Relaxed structures: amorphous Y45Si29Zr26 oxide

A learned potential made each cell by melting and quenching, and DFT then relaxed it at 0 K.

A cell of the glass, with its volume free (O62Si10Y16Zr9), relaxed in r2SCAN+rVV10:
97
Lattice="10.8584 0 0 0 10.8584 0 0 0 10.8584" pbc="T T T"
O 2.475 8.858 0.467
O 5.07 8.22 0.564
Y 5.836 5.945 0.746
Si 8.045 3.278 0.922
O 4.639 0.858 1.207
Zr 0.168 4.125 1.236
Y 1.051 10.693 1.413
O 0.551 2.209 1.52
O 7.621 7.003 1.522
O 10.474 6.459 1.645
O 7.085 2.341 1.824
O 9.031 10.801 1.77
O 9.029 4.092 1.917
Y 6.766 0.159 2.145
Zr 3.808 8.39 2.063
O 10.743 8.916 2.313
Si 3.923 0.909 2.634
O 4.447 6.384 2.669
O 2.064 7.331 2.697
Si 0.446 7.428 2.675
O 1.242 4.407 2.822
O 5.737 9.1 2.815
O 3.017 10.327 2.778
O 6.507 4.876 2.921
O 2.976 2.115 3.001
Y 8.536 6.573 3.432
O 0.643 0.438 3.483
O 5.076 0.71 3.752
Zr 1.07 2.468 3.777
Si 5.475 5.723 3.793
Zr 9.678 10.342 3.849
Y 7.851 3.094 3.884
O 7.746 0.633 4.139
O 10.016 2.743 4.243
Y 2.488 5.585 4.217
O 0.057 6.743 4.168
Si 5.626 8.574 4.322
O 6.284 7.048 4.437
O 8.798 8.608 4.5
O 4.009 8.494 4.601
O 0.585 9.269 4.717
O 8.433 4.991 4.817
O 4.586 5.047 4.946
Zr 2.212 10.38 4.955
O 6.303 2.684 5.419
O 1.466 3.922 5.377
O 6.321 9.468 5.422
Zr 6.074 0.736 5.531
O 1.773 1.313 5.582
O 9.702 0.129 5.922
Y 10.116 4.284 5.881
O 2.333 6.712 6.075
Zr 0.587 7.75 6.062
O 4.214 10.782 6.47
Y 8.226 9.077 6.603
O 2.021 9.238 6.73
O 8.833 2.645 6.801
Y 3.936 7.943 6.895
Si 8.939 1.059 7.028
Y 5.562 4.004 6.983
O 10.618 6.112 7.034
O 7.45 0.324 7.087
Y 1.922 2.834 7.257
O 4.094 2.356 7.419
O 10.204 8.672 7.395
O 7.491 5.423 7.643
O 6.515 8.138 7.691
Si 3.862 0.767 7.848
O 5.013 6.087 7.795
O 0.041 3.702 8.054
Si 6.509 6.575 8.23
O 2.283 0.791 8.298
Y 0.628 10.121 8.374
O 9.65 0.715 8.471
O 2.61 4.71 8.504
O 6.549 2.904 8.564
Y 8.502 3.765 8.844
Zr 0.563 5.54 8.769
O 3.814 8.588 8.989
O 4.852 0.376 9.054
O 1.385 7.517 9.251
O 6.827 6.819 9.807
Y 5.988 9.314 9.751
O 8.344 9.201 9.9
O 9.81 5.405 9.962
Si 2.787 7.888 10.032
Si 3.059 4.858 10.08
Y 5.564 2.131 10.321
O 0.056 10.353 10.441
Zr 8.976 0.18 10.528
O 3.448 6.417 10.504
O 4.282 3.994 10.625
O 8.924 2.41 10.688
O 1.544 4.677 10.691
O 6.913 0.299 10.762
O 7.116 4.208 10.85
Y 8.977 7.302 10.84

A cell of the glass, with its volume free (O64Si11Y16Zr9), relaxed in r2SCAN+rVV10:
100
Lattice="10.9281 0 0 0 10.9281 0 0 0 10.9281" pbc="T T T"
Y 2.356 10.373 0.028
O 9.118 1.341 0.13
O 4.509 0.288 0.17
O 6.742 2.704 0.195
Y 10.474 3.027 0.174
O 3.87 3.079 0.342
Y 1.478 6.082 0.284
Y 9.003 10.023 0.296
O 1.515 1.752 0.772
Si 2.32 3.184 0.767
O 0.293 10.112 0.802
O 3.372 8.704 0.943
O 5.98 7.445 1.056
O 7.019 10.503 1.078
Zr 5.368 9.504 1.264
O 8.885 7.716 1.391
O 9.677 4.541 1.536
Y 5.247 1.735 1.618
Y 7.578 4.296 1.616
O 2.005 4.32 1.888
O 1.216 7.129 2.046
O 4.447 5.675 2.316
O 2.396 10.81 2.332
Zr 0.436 0.458 2.454
O 10.553 2.324 2.466
Si 5.542 6.84 2.495
Zr 10.396 7.755 2.749
O 9.583 10.287 2.745
O 7.053 2.134 2.817
O 4.863 10.867 3.011
O 6.885 6.153 3.143
Y 2.765 8.295 3.111
O 3.797 2.563 3.217
O 5.109 8.252 3.217
Zr 10.358 4.042 3.548
O 8.226 4.249 3.799
Zr 3.224 4.579 3.776
O 0.715 8.997 3.784
O 10.362 6.11 3.861
Zr 3.155 0.813 4.03
Si 7.305 1.355 4.191
O 8.91 8.295 4.229
Si 8.992 9.902 4.213
O 7.508 10.593 4.224
O 1.178 0.78 4.402
O 1.303 4.039 4.362
Si 7.12 5.199 4.51
O 3.191 6.477 4.554
O 5.645 4.609 4.822
O 8.666 1.868 4.923
O 3.08 9.694 4.948
Y 5.373 9.897 5.047
O 6.024 1.302 5.173
O 9.879 10.398 5.477
Zr 0.996 9.789 5.672
O 3.441 4.019 5.822
O 10.052 3.968 5.757
Y 9.6 6.857 5.823
O 7.653 5.88 5.856
O 5.966 7.994 5.864
O 3.629 1.067 6.18
Si 9.026 2.773 6.258
Y 4.544 6.196 6.311
Y 5.301 2.885 6.459
Y 1.336 3.802 6.538
O 7.596 3.302 6.829
O 0.292 8.196 6.754
O 8.479 8.595 7.014
O 1.327 0.106 7.156
Si 6.874 8.378 7.183
O 9.828 1.871 7.305
O 6.326 9.948 7.448
Si 2.683 0.89 7.533
Y 8.916 10.84 7.576
O 2.174 5.454 7.748
O 9.58 6.187 7.905
O 3.832 7.546 7.945
O 2.28 2.413 7.999
O 5.325 4.775 7.993
Y 7.713 5.047 8.232
O 6.643 7.125 8.172
O 4.999 2.022 8.488
Si 2.639 6.735 8.63
Zr 10.359 7.92 8.697
O 3.317 10.885 8.732
O 10.103 9.921 9.042
Y 3.711 3.739 9.142
Zr 5.374 0.096 9.155
O 7.43 0.842 9.196
O 1.447 7.591 9.335
O 8.707 3.376 9.608
Y 5.38 7.089 9.893
O 8.542 8.15 9.887
O 3.378 6.006 9.966
O 5.505 9.173 10.026
Si 7.917 2.06 10.183
O 1.533 3.928 10.399
O 10.324 6.483 10.506
O 7.627 5.766 10.69
Si 8.784 6.907 10.905

A cell of the glass, with its volume free (O64Si10Y16Zr10), relaxed in r2SCAN+rVV10:
100
Lattice="10.9031 0 0 0 10.9031 0 0 0 10.9031" pbc="T T T"
Zr 2.26 0.167 0.099
O 7.309 7.867 0.122
O 3.883 1.587 0.331
O 1.063 1.873 0.258
O 5.056 6.623 0.42
Si 4.82 5.064 0.661
O 6.892 1.34 0.777
O 1.497 8.836 0.824
Y 1.215 6.171 0.871
O 9.702 5.483 1.01
O 9.924 9.478 0.99
O 3.275 4.706 1.29
Zr 8.989 7.473 1.396
Zr 5.223 2.156 1.634
O 5.755 4.158 1.676
Y 8.556 0.151 1.967
O 1.994 0.125 2.147
Y 5.974 7.866 2.066
O 9.28 2.305 2.217
Y 0.481 1.941 2.376
O 1.242 4.145 2.548
O 7.781 9 2.457
Y 8.548 4.327 2.613
O 7.662 6.431 2.583
O 3.994 8.983 2.735
O 3.503 2.537 2.848
Si 2.866 4.009 2.784
Zr 0.69 9.296 2.784
O 4.543 6.499 3.004
O 1.949 7.096 3.008
O 10.278 7.715 2.981
O 5.629 0.923 3.18
O 10.397 10.855 3.213
Si 3.458 7.628 3.478
Y 3.298 0.157 4.043
O 10.001 5.016 4.139
O 6.941 3.802 4.2
O 3.084 4.78 4.177
Zr 0.972 5.554 4.349
O 7.908 10.872 4.279
O 1.357 1.599 4.414
O 1.765 9.538 4.422
Si 6.382 0.403 4.568
Y 8.33 8.152 4.552
Y 5.408 5.389 4.686
O 6.326 7.314 4.94
O 3.546 7.725 5.102
O 5.275 10.255 5.052
O 9.019 2.495 5.324
Y 9.962 0.422 5.445
Si 7.465 2.911 5.471
O 6.452 1.639 5.661
O 10.284 9.083 5.701
Si 1.447 2.411 5.809
O 0.883 3.932 5.757
O 1.102 6.652 5.966
O 3.075 2.422 6.128
O 8.928 6.644 6.077
Zr 1.93 8.613 6.309
Y 9.652 4.548 6.474
Y 5.331 8.517 6.472
O 7.641 9.198 6.563
O 3.021 10.393 6.579
O 4.844 4.555 6.66
O 0.569 1.511 6.805
O 7.484 3.909 6.761
Si 3.776 3.486 7.177
Zr 9.751 7.936 7.311
O 9.292 0.234 7.585
O 3.343 7.748 7.645
O 0.75 8.308 7.941
O 5.59 10.338 7.934
Zr 3.842 0.435 8.116
O 2.607 4.172 8.058
O 4.595 2.439 8.154
O 10.279 5.955 8.188
Zr 7.61 10.36 8.179
Y 1.59 6.145 8.287
O 9.86 3.323 8.521
O 6.005 7.631 8.623
Y 6.457 3.774 8.677
Y 10.764 1.308 8.919
O 8.471 8.508 8.919
O 7.075 1.558 9.002
O 2.231 1.314 9.054
O 7.81 5.824 9.32
Si 7.355 7.376 9.468
Y 4.075 7.962 9.68
Zr 9.69 4.8 9.832
O 3.615 10.095 9.799
O 0.562 10.239 9.861
Y 2.624 3.255 10.102
O 4.785 4.259 10.158
O 0.824 4.659 10.204
O 2.505 6.661 10.169
Si 7.844 1.833 10.415
O 9.106 0.846 10.504
O 7.999 3.46 10.491
O 10.538 7.468 10.58
Si 0.135 9.005 10.787

A cell of the glass, with its volume free (O62Si10Y16Zr9), relaxed in r2SCAN+rVV10:
97
Lattice="10.7311 0 0 0 10.7311 0 0 0 10.7311" pbc="T T T"
O 0.315 1.719 0.304
Zr 3.966 7.621 0.304
O 3.488 9.765 0.343
O 8.517 1.179 0.7
Si 7.482 10.619 0.668
O 5.883 0.356 0.883
Si 6.585 3.914 1.318
O 3.554 3.558 1.376
O 8.191 3.954 1.366
Si 6.897 6.821 1.377
O 5.785 7.98 1.388
Y 1.217 3.338 1.468
O 1.007 7.808 1.467
Zr 4.178 1.576 1.594
O 10.302 5.159 1.775
O 6.043 5.379 1.89
O 3.344 6.454 1.885
O 7.907 9.885 2.026
O 2.243 1.317 2.35
O 5.881 2.891 2.343
Y 1.937 9.551 2.479
Si 9.276 4.16 2.609
O 7.936 6.973 2.61
O 10.094 2.778 2.792
Zr 3.805 4.91 2.909
O 3.887 9.031 3.136
Y 5.912 9.733 3.087
Y 9.345 0.64 3.175
Y 10.309 7.281 3.17
O 10.523 9.593 3.18
O 1.806 4.418 3.387
O 4.711 0.903 3.452
O 8.441 4.678 3.863
O 7.392 0.857 4.221
O 1.566 8.067 4.203
O 4.827 5.957 4.331
Zr 5.942 2.235 4.448
Zr 6.909 6.024 4.364
Y 2.178 1.82 4.573
O 3.894 3.353 4.566
O 6.22 8.291 4.682
O 0.097 0.836 4.947
Si 1.264 4.777 4.932
O 10.697 5.719 4.885
Y 3.668 7.814 4.894
O 9.208 7.928 5.075
O 6.277 4.148 5.217
O 2.854 0.028 5.514
O 2.498 5.638 5.606
Y 0.272 9.286 5.567
O 1.005 3.363 5.671
Zr 4.451 4.645 6.235
O 7.294 6.458 6.192
Zr 7.633 8.753 6.156
O 5.319 1.744 6.293
O 9.171 10.09 6.697
Y 9.501 6.23 6.778
O 2.803 8.59 6.813
Y 10.128 1.45 6.9
O 4.485 6.502 6.987
Si 2.684 10.188 7.002
O 7.815 1.987 7.128
O 6.403 10.179 7.056
Si 6.417 1.031 7.24
O 0.19 7.774 7.342
O 1.136 10.533 7.478
Y 2.146 6.73 7.75
O 2.827 4.303 7.904
O 8.018 7.906 7.945
O 5.537 4.227 8.018
O 0.291 5.078 8.126
O 3.573 10.723 8.239
O 0.977 2.363 8.275
O 8.13 5.092 8.401
Si 1.338 3.9 8.533
Y 6.197 6.598 8.515
Zr 7.232 3.321 8.655
O 6.072 1.391 8.81
Y 9.491 9.22 8.817
O 9.736 0.685 9.051
O 5.102 8.439 9.377
Y 1.735 0.598 9.592
O 9.089 3.1 9.726
Zr 5.054 10.375 9.673
Y 4.022 3.903 9.804
O 2.146 7.425 9.866
O 4.567 5.979 10.044
O 7.456 9.881 9.989
O 1.631 4.106 10.147
O 10.186 7.316 10.074
O 3.665 1.607 10.339
Si 9.611 1.674 10.304
Y 9.394 5.335 10.267
O 0.604 9.578 10.291
O 6.199 3.561 10.531
Si 0.813 8.004 10.621
O 7.496 6.425 10.675

A cell of the glass, with its volume free (O64Si11Y16Zr9), relaxed in r2SCAN+rVV10:
100
Lattice="10.9142 0 0 0 10.9142 0 0 0 10.9142" pbc="T T T"
Zr 0.21 2.954 0.213
Zr 7.991 8.904 0.221
O 8.137 5.101 0.438
Zr 0.668 7.367 0.389
O 5.011 1.297 0.477
O 9.856 8.575 0.632
O 1.384 9.226 0.931
O 8.237 10.841 1.029
O 0.285 0.979 1.134
O 4.626 5.247 1.111
O 10.634 5.86 1.198
O 1.713 3.396 1.529
Zr 2.82 5.125 1.58
Si 9.291 5.099 1.59
O 4.605 8.637 1.551
Y 6.496 6.031 1.666
O 9.783 3.599 2.013
O 7.455 8.161 1.974
Si 4.664 1.193 2.071
O 1.858 6.92 2.235
Y 10.288 10.09 2.327
O 3.215 0.487 2.406
O 4.507 2.685 2.662
Y 2.733 9.171 2.721
O 8.556 5.718 2.895
O 5.675 0.351 3.02
Y 1.322 1.662 3.047
O 10.662 8.012 3.235
O 9.983 1.297 3.497
Y 6.237 9.178 3.466
Si 0.922 6.949 3.615
O 6.509 4.153 3.673
O 3.254 5.265 3.739
O 5.978 6.735 3.815
O 1.241 10.439 3.864
Y 8.736 3.457 4.007
O 8.833 9.966 4.087
O 0.247 5.675 4.312
Zr 4.338 3.671 4.386
O 4.213 9.141 4.402
O 2.531 2.624 4.624
Y 9.056 7.379 4.643
O 1.938 7.756 4.596
Si 9.195 0.516 4.691
Si 6.614 5.471 4.655
Y 4.074 0.522 4.987
O 7.954 1.499 5.065
O 8.038 5.531 5.377
Y 3.907 6.954 5.4
O 7.172 8.376 5.406
O 10.204 3.174 5.589
O 5.395 5.145 5.682
Y 1.253 4.298 5.793
O 10.264 0.506 5.993
O 4.894 2.399 5.951
Y 1.209 9.473 6.022
O 5.742 10.504 6.19
O 10.16 8.3 6.349
O 3.089 5.106 6.573
Si 6.788 9.325 6.635
O 2.842 0.107 6.716
Si 10.366 2.019 6.758
Y 6.972 1.376 7.066
O 1.013 2.293 7.15
O 2.805 8.097 7.071
O 8.049 10.138 7.265
O 6.858 3.395 7.53
O 0.587 5.475 7.576
Zr 5.048 4.242 7.656
O 9.182 2.097 7.835
O 6.004 8.465 7.757
O 4.856 6.276 7.992
Zr 9.674 9.078 8.125
Y 4.017 9.624 8.082
O 0.577 9.828 8.214
Zr 2.662 1.668 8.291
O 8.759 5.744 8.326
Y 2.635 6.357 8.485
O 5.047 0.915 8.568
O 3.577 3.381 8.673
Si 10.367 5.714 8.704
Zr 6.743 6.689 8.807
Y 8.203 3.735 9.288
O 10.848 7.195 9.317
O 8.227 8.131 9.275
O 6.289 4.869 9.394
O 2.908 0.025 9.474
O 1.201 1.967 9.729
O 10.434 4.428 9.739
O 9.429 10.606 9.735
O 7.161 1.129 9.811
O 3.706 8.199 9.84
Si 5.603 0.627 10.056
Y 0.939 10.716 10.251
O 5.707 9.903 10.356
Si 8.589 0.782 10.592
O 9.193 2.246 10.715
O 2.109 5.978 10.691
O 6.157 7.465 10.689
Si 4.871 8.511 10.887

A cell of the glass, with its volume free (O64Si10Y16Zr10), relaxed in r2SCAN+rVV10:
100
Lattice="11.0861 0 0 0 11.0861 0 0 0 11.0861" pbc="T T T"
O 6.4 7.145 0.044
O 1.36 2.972 0.109
O 5.602 2.997 0.126
O 3.522 8.315 0.078
Zr 3.561 10.339 0.379
O 8.927 7.612 0.46
O 10.752 5.831 0.661
Si 6.835 2.142 0.829
Y 1.703 5.145 0.76
O 10.889 10.239 0.794
O 4.136 5.687 1.3
Y 8.747 5.245 1.375
O 3.026 0.882 1.518
Zr 4.924 7.564 1.488
Y 10.75 8.178 1.66
O 6.12 1.067 1.817
O 7.849 3.02 1.76
Y 1.185 2.075 2.104
O 4.497 9.671 2.101
O 1.38 7.024 2.44
O 10.036 3.98 2.649
O 1.781 4.054 2.738
O 6.941 5.479 2.679
O 10.296 1.205 2.828
Zr 4.512 1.076 2.928
O 6.639 8.243 2.879
O 9.676 6.797 3.136
O 9.513 9.598 3.183
O 4.182 7.348 3.412
Zr 8.863 2.699 3.621
O 1.698 9.727 3.572
Y 3.79 4.85 3.675
Si 9.726 0 3.764
O 4.392 2.766 3.813
Y 0.165 5.24 3.973
Zr 2.269 7.763 4.1
Zr 8.395 8.057 4.095
Zr 5.25 9.089 4.121
O 2.154 1.183 4.234
Si 6.967 5.269 4.26
O 8.37 0.707 4.352
O 5.209 11.078 4.449
O 2.199 5.866 4.702
Si 1.436 10.883 4.654
O 7.444 3.757 4.761
O 5.537 5.378 5.017
O 10.893 10.941 4.95
O 10.2 3.195 5.146
O 7.833 6.354 5.091
O 6.736 9.034 5.443
O 3.669 8.796 5.543
O 0.829 7.977 5.578
O 9.143 8.367 5.96
Y 6.869 0.129 6.166
Y 3.45 1.831 6.245
O 1.899 10.613 6.238
O 3.94 3.956 6.279
O 0.082 5.491 6.288
O 5.728 2.007 6.629
Zr 5.944 3.964 6.62
Si 0.896 6.828 6.747
Si 3.297 9.784 6.807
Y 10.577 9.63 6.936
Zr 10.691 3.541 7.046
O 4.364 10.952 6.982
Y 7.388 7.539 7.113
O 8.9 10.984 7.053
O 1.5 3.087 7.255
O 2.375 6.514 7.345
O 7.233 5.375 7.657
O 0.167 7.632 7.981
O 7.75 2.932 8.219
Y 3.05 4.54 8.163
O 2.794 9.093 8.153
O 5.887 8.689 8.317
O 6.746 0.115 8.428
O 9.69 4.796 8.441
O 10.515 2.149 8.537
O 3.387 2.1 8.632
O 5.234 4.032 8.601
Si 8.115 4.444 8.711
Y 8.872 0.829 9.012
Y 5.539 1.886 9.14
O 8.36 7.537 9.098
O 10.68 10.426 9.155
Zr 2.508 7.469 9.314
Si 6.141 9.943 9.265
Y 1.403 1.767 9.391
O 3.959 6.148 9.514
O 1.416 5.697 9.675
Y 10.374 6.546 9.711
O 4.938 10.732 10.092
O 7.847 4.842 10.281
O 1.865 10.787 10.344
O 7.26 9.531 10.42
Y 5.537 5.091 10.549
Si 7.717 7.968 10.54
O 0.766 8.309 10.495
Si 0.445 9.938 10.453
O 7.534 1.449 10.649
